Relaxed structures from a DFT study of a 5-layer stack of WSe2 in AbA BcB AbA CaC AcA stacking; sites lettered from the bottom, anions in capitals

They can include metastable forms, forms that only their symmetry keeps from distorting, and reference structures, such as a clean host or a free molecule. Many lattices were held, and may come from another functional.

A free-standing sheet (10 Se and 5 W atoms), relaxed in r2SCAN+rVV10:
15
Lattice="2.8606 -1.6516 0 2.8606 1.6516 0 0 0 44" pbc="T T F"
Se 0 0 7.115
W 1.907 0 8.782
Se 0 0 10.45
Se 1.907 0 13.729
W 3.814 0 15.396
Se 1.907 0 17.064
Se 0 0 20.334
W 1.907 0 22.002
Se 0 0 23.669
Se 3.814 0 26.941
W 0 0 28.609
Se 3.814 0 30.277
Se 0 0 33.542
W 3.814 0 35.211
Se 0 0 36.878

A free-standing sheet (10 Se and 5 W atoms), relaxed in rev-vdW-DF2:
15
Lattice="2.857 -1.6495 0 2.857 1.6495 0 0 0 44" pbc="T T F"
Se 0 0 7.193
W 1.905 0 8.879
Se 0 0 10.568
Se 1.905 0 13.752
W 3.809 0 15.44
Se 1.905 0 17.128
Se 0 0 20.312
W 1.905 0 22.001
Se 0 0 23.688
Se 3.809 0 26.874
W 0 0 28.563
Se 3.809 0 30.251
Se 0 0 33.429
W 3.809 0 35.118
Se 0 0 36.804

A free-standing sheet (10 Se and 5 W atoms), relaxed in optB86b-vdW:
15
Lattice="2.855 -1.6483 0 2.855 1.6483 0 0 0 44" pbc="T T F"
Se 0 0 7.166
W 1.903 0 8.853
Se 0 0 10.542
Se 1.903 0 13.739
W 3.807 0 15.427
Se 1.903 0 17.115
Se 0 0 20.312
W 1.903 0 22.002
Se 0 0 23.689
Se 3.807 0 26.887
W 0 0 28.576
Se 3.807 0 30.266
Se 0 0 33.453
W 3.807 0 35.143
Se 0 0 36.829

A free-standing sheet (10 Se and 5 W atoms), relaxed in LDA:
15
Lattice="2.8167 -1.6262 0 2.8167 1.6262 0 0 0 44" pbc="T T F"
Se 0 0 7.475
W 1.878 0 9.145
Se 0 0 10.818
Se 1.878 0 13.898
W 3.756 0 15.57
Se 1.878 0 17.242
Se 0 0 20.329
W 1.878 0 22.002
Se 0 0 23.674
Se 3.756 0 26.762
W 0 0 28.436
Se 3.756 0 30.109
Se 0 0 33.174
W 3.756 0 34.848
Se 0 0 36.518
